Relaxed structures from a DFT study of these cases:
- methoxo(methyl)bis(methylcyclopentadienyl)hafnium adsorbed on a full inhibitor layer of 3-hexyne (bound by hexyne → C6H9* + ½ H2; 3.2 per nm²) on bare Ru(0001)
- the reaction Hf(MeCp)2Me(OMe) → C14H19HfO* + H* (by C-H scission; Hf(MeCp)2Me(OMe) = methoxo(methyl)bis(methylcyclopentadienyl)hafnium) at a full inhibitor layer of 3-hexyne (bound by hexyne → C6H9* + ½ H2; 3.2 per nm²) on bare Ru(0001)
- the reaction Hf(MeCp)2Me(OMe) → Hf(MeCp)2(OMe)* + Me* (Hf(MeCp)2Me(OMe) = methoxo(methyl)bis(methylcyclopentadienyl)hafnium) at a full inhibitor layer of 3-hexyne (bound by hexyne → C6H9* + ½ H2; 3.2 per nm²) on bare Ru(0001)
- methoxo(methyl)bis(methylcyclopentadienyl)hafnium adsorbed on a full inhibitor layer of 3-hexyne (bound by hexyne → C6H9* + ½ H2; 3.2 per nm²), less one molecule per cell, on bare Ru(0001)
- the reaction Hf(MeCp)2Me(OMe) → C14H19HfO* + H* (by C-H scission; Hf(MeCp)2Me(OMe) = methoxo(methyl)bis(methylcyclopentadienyl)hafnium) at a full inhibitor layer of 3-hexyne (bound by hexyne → C6H9* + ½ H2; 3.2 per nm²), less one molecule per cell, on bare Ru(0001)
- the reaction Hf(MeCp)2Me(OMe) → Hf(MeCp)2(OMe)* + Me* (Hf(MeCp)2Me(OMe) = methoxo(methyl)bis(methylcyclopentadienyl)hafnium) at a full inhibitor layer of 3-hexyne (bound by hexyne → C6H9* + ½ H2; 3.2 per nm²), less one molecule per cell, on bare Ru(0001)

They can include metastable forms and reference structures, such as a clean host or a free molecule. Learned potentials proposed many of the starting structures, and made any amorphous part.

A slab (C38H56HfORu100), relaxed in r2SCAN+rVV10 with the first 50 atoms held:
196
Lattice="13.485 0 0 -6.7425 11.6784 0 0 0 30" pbc="T T F"
Ru 0 1.557 6
Ru 2.697 1.557 6
Ru 5.394 1.557 6
Ru 8.091 1.557 6
Ru 10.788 1.557 6
Ru -1.349 3.893 6
Ru 1.348 3.893 6
Ru 4.045 3.893 6
Ru 6.742 3.893 6
Ru 9.439 3.893 6
Ru -2.697 6.229 6
Ru 0 6.229 6
Ru 2.697 6.229 6
Ru 5.394 6.229 6
Ru 8.091 6.229 6
Ru -4.046 8.564 6
Ru -1.349 8.564 6
Ru 1.348 8.564 6
Ru 4.045 8.564 6
Ru 6.742 8.564 6
Ru -5.394 10.9 6
Ru -2.697 10.9 6
Ru 0 10.9 6
Ru 2.697 10.9 6
Ru 5.394 10.9 6
Ru 1.348 0.779 8.126
Ru 4.045 0.779 8.126
Ru 6.742 0.779 8.126
Ru 9.439 0.779 8.126
Ru 12.136 0.779 8.126
Ru 0 3.114 8.126
Ru 2.697 3.114 8.126
Ru 5.394 3.114 8.126
Ru 8.091 3.114 8.126
Ru 10.788 3.114 8.126
Ru -1.349 5.45 8.126
Ru 1.348 5.45 8.126
Ru 4.045 5.45 8.126
Ru 6.742 5.45 8.126
Ru 9.439 5.45 8.126
Ru -2.697 7.786 8.126
Ru 0 7.786 8.126
Ru 2.697 7.786 8.126
Ru 5.394 7.786 8.126
Ru 8.091 7.786 8.126
Ru -4.046 10.121 8.126
Ru -1.349 10.121 8.126
Ru 1.348 10.121 8.126
Ru 4.045 10.121 8.126
Ru 6.742 10.121 8.126
Ru 8.1 1.561 10.247
Ru 10.78 1.562 10.209
Ru -1.352 3.888 10.241
Ru 1.346 3.889 10.239
Ru 4.041 3.878 10.225
Ru 6.75 3.899 10.237
Ru 9.426 3.913 10.205
Ru -2.689 6.226 10.245
Ru 2.711 6.208 10.24
Ru -4.045 8.567 10.22
Ru 1.358 8.564 10.23
Ru 4.039 8.557 10.241
Ru 6.734 8.56 10.244
Ru -5.372 10.88 10.25
Ru -2.709 10.891 10.244
Ru -0.001 10.913 10.248
Ru -0.026 1.555 10.262
Ru 2.699 1.559 10.266
Ru 5.393 1.557 10.263
Ru 0.002 6.241 10.251
Ru 5.383 6.221 10.254
Ru 8.105 6.25 10.268
Ru -1.328 8.576 10.25
Ru 2.699 10.916 10.258
Ru 5.377 10.916 10.261
Ru 1.36 0.748 12.305
Ru 6.813 0.771 12.3
Ru 8.078 3.147 12.278
Ru 10.727 3.197 12.321
Ru 1.329 5.447 12.269
Ru 6.761 5.449 12.287
Ru -1.306 5.471 12.29
Ru 2.69 7.711 12.346
Ru 5.429 7.751 12.293
Ru 6.72 10.116 12.287
Ru -1.332 10.182 12.281
Ru 4.071 0.833 12.366
Ru 9.438 0.815 12.355
Ru 2.629 3.07 12.371
Ru 5.501 3.066 12.362
Ru 0.013 3.162 12.398
Ru 4.055 5.453 12.382
Ru 9.441 5.498 12.361
Ru -2.571 7.741 12.351
Ru 0.002 7.792 12.358
Ru 8.042 7.759 12.361
Ru -4.017 10.128 12.402
Ru 4.057 10.061 12.406
Ru 1.314 10.18 12.369
Ru 12.186 0.702 12.488
C 10.786 1.688 13.848
C 11.989 2.451 13.791
C 4.101 3.769 13.756
C -3.877 8.438 13.768
C 2.657 9.264 13.813
C 4.064 2.346 13.896
C 9.416 7.03 13.905
C 1.394 8.622 13.861
C 6.682 11.605 14.043
H 6.845 10.493 14.207
H 0.953 0.395 14.259
C -0.452 3.092 14.535
C 4.106 4.988 14.517
C -3.788 9.633 14.556
C 3.803 9.692 14.554
H -1.404 5.028 14.732
H 4.736 7.742 14.69
H -2.767 9.934 14.788
H 12.812 0.207 14.906
H 1.993 5.065 14.858
H 9.315 0.658 15.044
H 0.266 2.435 15.027
H 8.63 3.041 15.018
H 5.068 5.254 14.956
H -0.757 9.933 15.029
H 7.519 5.333 15.069
H -0.004 7.566 15.132
H 3.723 10.644 15.077
C 10.075 1.441 15.167
C 0.727 8.378 15.207
H 3.766 0.708 15.263
H 6.215 1.228 15.253
C 4.116 1.745 15.291
C -0.751 4.354 15.307
H 9.976 5.521 15.32
C 9.369 6.428 15.299
C 4.659 8.675 15.268
C 2.919 5.338 15.374
H 5.672 9.047 15.435
H 0.157 4.905 15.552
H 2.882 6.408 15.583
H 7.806 9.361 15.569
C 9.413 2.702 15.706
C 7.949 6.083 15.743
H 7.3 6.962 15.715
C 0.044 9.642 15.715
C -4.715 9.849 15.726
H 0.747 10.477 15.742
H 10.141 3.506 15.799
H 10.803 1.051 15.913
C 5.523 1.798 15.883
H 3.42 2.305 15.931
H 5.89 2.827 15.926
H 1.493 8.05 15.921
H -4.892 10.908 15.932
H -3.662 7.135 16.004
H -1.272 4.136 16.251
H 2.94 4.804 16.336
H 4.241 8.406 16.252
H -4.278 9.418 16.635
H 8.968 2.524 16.688
H -0.373 9.497 16.715
H 6.189 10.85 16.75
H 7.949 5.676 16.759
H 5.536 1.374 16.891
H -0.26 2.158 17.14
H 8.182 0.514 17.169
H 2.554 9.752 17.247
H 1.355 1.494 17.351
C 6.126 11.018 17.814
C 0.422 1.725 17.875
C 8.523 0.005 18.059
H 10.315 4.085 18.146
C 2.371 10.389 18.101
C -0.149 0.499 18.505
H 0.637 2.487 18.625
H 5.31 9.088 18.568
Hf 10.87 0.307 18.846
O 10.835 2.224 18.833
H -1.527 3.948 18.808
C 5.701 10.07 18.784
H 7.874 2.532 18.941
C 10.922 3.61 18.925
C 8.439 0.511 19.371
C 2.643 10.087 19.45
C 7.865 1.828 19.774
H 3.095 9.18 19.82
C 13.13 0.278 19.882
H 10.555 3.952 19.899
H 6.829 1.713 20.102
C 5.825 10.662 20.06
C 2.284 11.218 20.239
H 8.426 2.272 20.599
H -0.137 0.988 20.668
H 5.572 10.205 21.005
H 2.334 11.285 21.316

A slab (C38H56HfORu100, net moment 0.9 μB), relaxed in r2SCAN+rVV10 with the first 50 atoms held:
196
Lattice="13.485 0 0 -6.7425 11.6784 0 0 0 30" pbc="T T F"
Ru 0 1.557 6
Ru 2.697 1.557 6
Ru 5.394 1.557 6
Ru 8.091 1.557 6
Ru 10.788 1.557 6
Ru -1.349 3.893 6
Ru 1.348 3.893 6
Ru 4.045 3.893 6
Ru 6.742 3.893 6
Ru 9.439 3.893 6
Ru -2.697 6.229 6
Ru 0 6.229 6
Ru 2.697 6.229 6
Ru 5.394 6.229 6
Ru 8.091 6.229 6
Ru -4.046 8.564 6
Ru -1.349 8.564 6
Ru 1.348 8.564 6
Ru 4.045 8.564 6
Ru 6.742 8.564 6
Ru -5.394 10.9 6
Ru -2.697 10.9 6
Ru 0 10.9 6
Ru 2.697 10.9 6
Ru 5.394 10.9 6
Ru 1.348 0.779 8.126
Ru 4.045 0.779 8.126
Ru 6.742 0.779 8.126
Ru 9.439 0.779 8.126
Ru 12.136 0.779 8.126
Ru 0 3.114 8.126
Ru 2.697 3.114 8.126
Ru 5.394 3.114 8.126
Ru 8.091 3.114 8.126
Ru 10.788 3.114 8.126
Ru -1.349 5.45 8.126
Ru 1.348 5.45 8.126
Ru 4.045 5.45 8.126
Ru 6.742 5.45 8.126
Ru 9.439 5.45 8.126
Ru -2.697 7.786 8.126
Ru 0 7.786 8.126
Ru 2.697 7.786 8.126
Ru 5.394 7.786 8.126
Ru 8.091 7.786 8.126
Ru -4.046 10.121 8.126
Ru -1.349 10.121 8.126
Ru 1.348 10.121 8.126
Ru 4.045 10.121 8.126
Ru 6.742 10.121 8.126
Ru 8.099 1.562 10.248
Ru 10.781 1.563 10.209
Ru -1.35 3.89 10.239
Ru 1.345 3.89 10.24
Ru 4.042 3.879 10.226
Ru 6.75 3.9 10.238
Ru 9.427 3.913 10.209
Ru -2.69 6.227 10.244
Ru 2.71 6.208 10.24
Ru -4.046 8.567 10.219
Ru 1.357 8.564 10.231
Ru 4.039 8.557 10.241
Ru 6.734 8.559 10.242
Ru -5.372 10.881 10.248
Ru -2.709 10.892 10.244
Ru -0.001 10.913 10.248
Ru -0.028 1.555 10.262
Ru 2.697 1.559 10.268
Ru 5.394 1.558 10.264
Ru 0.002 6.243 10.252
Ru 5.383 6.221 10.255
Ru 8.105 6.25 10.268
Ru -1.329 8.577 10.251
Ru 2.7 10.917 10.255
Ru 5.377 10.915 10.257
Ru 1.362 0.748 12.306
Ru 6.811 0.771 12.3
Ru 8.078 3.148 12.279
Ru 10.733 3.203 12.318
Ru 1.327 5.449 12.272
Ru -1.308 5.47 12.289
Ru 6.76 5.451 12.288
Ru -2.572 7.74 12.35
Ru 2.688 7.714 12.347
Ru 5.429 7.75 12.293
Ru 6.721 10.116 12.283
Ru -1.332 10.184 12.281
Ru 4.07 0.835 12.368
Ru 9.436 0.813 12.353
Ru 2.628 3.072 12.369
Ru 5.5 3.068 12.362
Ru 0.01 3.164 12.4
Ru 4.055 5.454 12.382
Ru 9.443 5.499 12.361
Ru 0.001 7.795 12.363
Ru 8.044 7.762 12.36
Ru -4.014 10.131 12.401
Ru 4.056 10.064 12.403
Ru 1.314 10.181 12.366
Ru 12.185 0.699 12.491
C 10.771 1.709 13.838
C 12.008 2.415 13.791
C 4.094 3.769 13.758
C -3.871 8.445 13.769
C 2.664 9.255 13.816
C 4.065 2.347 13.898
C 9.412 7.04 13.907
C 1.389 8.641 13.864
C 6.664 11.579 14.044
H 6.855 10.464 14.185
H 0.924 0.382 14.273
C -0.438 3.059 14.539
C 4.102 4.989 14.517
C -3.759 9.64 14.554
C 3.806 9.699 14.552
H 4.749 7.755 14.689
H -1.425 4.964 14.818
H -2.728 9.921 14.777
H 12.789 0.13 14.918
H 8.555 3.034 14.909
H 1.986 5.121 14.855
H 9.286 0.666 15.007
H 0.31 2.407 14.992
H 5.066 5.252 14.955
H 7.503 5.341 15.048
C 10.027 1.467 15.138
H -0.129 7.711 15.094
H 3.712 10.648 15.077
H 3.817 0.688 15.247
C 0.711 8.405 15.206
H -0.518 10.186 15.163
H 6.242 1.308 15.28
C 4.121 1.737 15.288
H 9.958 5.535 15.333
C 9.349 6.44 15.301
C 4.68 8.693 15.26
C -0.758 4.281 15.363
C 2.921 5.348 15.378
H 5.695 9.07 15.4
C 9.317 2.719 15.632
H 0.142 4.838 15.627
H 2.921 6.412 15.618
H 7.84 9.397 15.583
C 7.923 6.097 15.723
H 7.275 6.976 15.676
C -4.678 9.881 15.727
H 10.025 3.539 15.751
C 0.228 9.717 15.813
H 10.738 1.111 15.909
C 5.516 1.845 15.901
H 3.39 2.257 15.921
H 1.432 7.924 15.878
H 1.056 10.422 15.906
H -4.849 10.942 15.924
H 5.84 2.888 15.956
H -3.694 7.15 16.011
H -1.268 4 16.296
H 2.924 4.787 16.324
H 4.283 8.433 16.253
H 8.835 2.541 16.596
H -4.237 9.459 16.638
H 7.902 5.7 16.742
H -0.192 1.56 16.786
H -0.207 9.559 16.803
H 5.531 1.417 16.907
H 5.954 10.621 17.02
H 8.243 0.527 17.326
H 2.938 9.961 17.629
C -0.257 1.002 17.71
C 6.146 11.305 17.833
H 9.64 4.421 17.99
C 8.689 0.182 18.248
H 0.158 3.596 18.447
H -2.141 4.739 18.359
C 2.706 10.672 18.408
O 10.713 2.804 18.666
C 10.46 4.171 18.673
Hf 11.007 0.911 18.85
H 7.73 2.692 18.864
C -0.057 1.541 18.997
C 6.15 10.988 19.207
C 0.329 2.949 19.308
C 8.593 0.836 19.496
H 1.39 3.011 19.566
H 5.946 10.019 19.632
H 10.18 4.506 19.678
C 7.852 2.101 19.773
C 3.082 10.586 19.764
C 13.174 0.499 19.937
H -0.241 3.347 20.149
H 6.854 1.887 20.165
H 3.664 9.797 20.214
C 9.337 0.064 20.435
H 8.373 2.718 20.508
H -0.201 0.578 21.009
H 9.428 0.272 21.491
